Relaxed surfaces of Nd3ScBi5 (P63/mcm)

Miller indices refer to the conventional cell with roughly a = 9.6 Å, c = 6.4 Å. A slab's termination, or an adsorbate's site, needn't be the most stable one. Unless it was free, the lattice is the bulk crystal's, which may come from another functional.

A (10-10) slab (20 Bi, 12 Nd and 4 Sc atoms), relaxed in r2SCAN+rVV10:
36
Lattice="6.5055 0 0 0 9.6625 0 0 0 30.2668" pbc="T T F"
Bi 0 4.831 7.94
Bi 3.253 4.831 7.94
Nd 4.879 2.074 8.136
Nd 1.626 7.589 8.136
Bi 1.626 1.183 8.587
Bi 4.879 8.479 8.587
Nd 1.626 3.668 10.752
Nd 4.879 5.995 10.752
Sc 0 0 10.943
Sc 3.253 0 10.943
Bi 4.879 2.549 11.172
Bi 1.626 7.114 11.172
Bi 1.626 1.305 13.109
Bi 4.879 8.358 13.109
Bi 0 4.831 13.623
Bi 3.253 4.831 13.623
Nd 4.879 1.769 14.263
Nd 1.626 7.894 14.263
Nd 1.626 3.062 16.003
Nd 4.879 6.6 16.003
Bi 0 0 16.644
Bi 3.253 0 16.644
Bi 4.879 3.527 17.158
Bi 1.626 6.136 17.158
Bi 1.626 2.282 19.094
Bi 4.879 7.38 19.094
Sc 0 4.831 19.324
Sc 3.253 4.831 19.324
Nd 4.879 1.163 19.515
Nd 1.626 8.499 19.515
Bi 4.879 3.648 21.679
Bi 1.626 6.015 21.679
Nd 1.626 2.757 22.13
Nd 4.879 6.905 22.13
Bi 0 0 22.327
Bi 3.253 0 22.327

A (11-20) slab (30 Bi, 18 Nd and 6 Sc atoms), relaxed in r2SCAN+rVV10:
54
Lattice="6.5055 0 0 0 16.7359 0 0 0 30.2559" pbc="T T F"
Bi 4.879 0 7.827
Bi 1.626 1.986 8.747
Bi 1.626 14.749 8.747
Nd 4.879 3.063 8.791
Nd 4.879 13.673 8.791
Nd 4.879 8.368 9.582
Bi 0.056 5.647 10.035
Bi 3.196 5.647 10.035
Bi 0.056 11.089 10.035
Bi 3.196 11.089 10.035
Sc 0.017 0 10.41
Sc 3.236 0 10.41
Nd 1.626 8.368 11.591
Bi 4.879 2.174 11.723
Bi 4.879 14.562 11.723
Nd 1.626 3.265 11.966
Nd 1.626 13.471 11.966
Bi 4.879 8.368 12.645
Bi 1.626 0 12.871
Nd 4.879 5.216 13.135
Nd 4.879 11.52 13.135
Bi 1.626 6.117 13.923
Bi 1.626 10.619 13.923
Nd 4.879 0 14.091
Bi 0 2.885 15.128
Bi 3.253 2.885 15.128
Sc 0 8.368 15.128
Sc 3.253 8.368 15.128
Bi 0 13.851 15.128
Bi 3.253 13.851 15.128
Nd 1.626 0 16.165
Bi 4.879 6.117 16.333
Bi 4.879 10.619 16.333
Nd 1.626 5.216 17.121
Nd 1.626 11.52 17.121
Bi 4.879 0 17.385
Bi 1.626 8.368 17.61
Nd 4.879 3.265 18.289
Nd 4.879 13.471 18.289
Bi 1.626 2.174 18.533
Bi 1.626 14.562 18.533
Nd 4.879 8.368 18.665
Sc 3.269 0 19.846
Sc 6.489 0 19.846
Bi 3.309 5.647 20.221
Bi 6.449 5.647 20.221
Bi 3.309 11.089 20.221
Bi 6.449 11.089 20.221
Nd 1.626 8.368 20.673
Bi 4.879 1.986 21.509
Nd 1.626 3.063 21.465
Nd 1.626 13.673 21.465
Bi 4.879 14.749 21.509
Bi 1.626 0 22.429

A (21-30) slab (40 Bi, 24 Nd and 8 Sc atoms), relaxed in r2SCAN+rVV10 with the first 34 atoms held:
72
Lattice="6.5055 0 0 0 25.5645 0 0 0 29.9903" pbc="T T F"
Nd 4.879 5.65 12.208
Bi 0 14.608 12.36
Bi 3.253 14.608 12.36
Bi 1.626 6.733 12.583
Bi 1.626 0.479 12.742
Nd 1.626 22.781 12.662
Nd 1.626 17.564 12.96
Sc 0 9.13 13.414
Sc 3.253 9.13 13.414
Nd 4.879 0.696 13.867
Bi 4.879 17.781 14.086
Bi 4.879 11.527 14.244
Nd 4.879 21.044 14.166
Bi 0 3.652 14.468
Bi 3.253 3.652 14.468
Nd 1.626 12.61 14.619
Bi 1.626 20.178 14.916
Bi 4.879 7.213 15.074
Nd 4.879 14.78 15.371
Bi 0 23.738 15.522
Bi 3.253 23.738 15.522
Bi 1.626 15.863 15.746
Nd 1.626 6.346 15.825
Bi 1.626 9.61 15.905
Nd 1.626 1.13 16.123
Sc 0 18.26 16.577
Sc 3.253 18.26 16.577
Nd 4.879 9.826 17.03
Bi 4.879 1.347 17.248
Nd 4.879 4.61 17.328
Bi 4.879 20.657 17.407
Bi 0 12.782 17.631
Bi 3.253 12.782 17.631
Nd 1.626 21.74 17.782
Bi 4.879 25.091 7.802
Nd 4.879 2.756 8.175
Bi 1.626 1.811 8.37
Bi 0.045 5.413 9.025
Bi 3.208 5.413 9.025
Bi 1.626 23.323 9.15
Nd 4.879 22.244 9.325
Nd 1.626 8.098 9.913
Sc 0.009 0.03 10.336
Sc 3.243 0.03 10.336
Bi 4.879 8.7 10.778
Nd 4.879 17.169 11.114
Bi 0.044 19.982 11.102
Bi 3.208 19.982 11.102
Bi 4.879 2.402 11.213
Nd 4.879 11.925 11.245
Nd 1.626 3.499 11.382
Bi 1.626 11.003 11.58
Bi 4.879 23.662 12.025
Bi 1.626 3.729 17.966
Bi 4.879 16.387 18.41
Nd 4.879 23.892 18.608
Nd 1.626 15.465 18.745
Bi 1.626 24.989 18.777
Bi 3.297 7.408 18.888
Bi 6.461 7.408 18.888
Nd 1.626 10.221 18.876
Bi 1.626 18.69 19.212
Sc 3.262 1.796 19.654
Sc 6.496 1.796 19.654
Nd 4.879 19.292 20.077
Nd 1.626 5.146 20.665
Bi 4.879 4.068 20.84
Bi 3.298 21.978 20.966
Bi 6.46 21.978 20.966
Bi 4.879 0.015 21.62
Nd 1.626 24.635 21.815
Bi 1.626 2.299 22.188
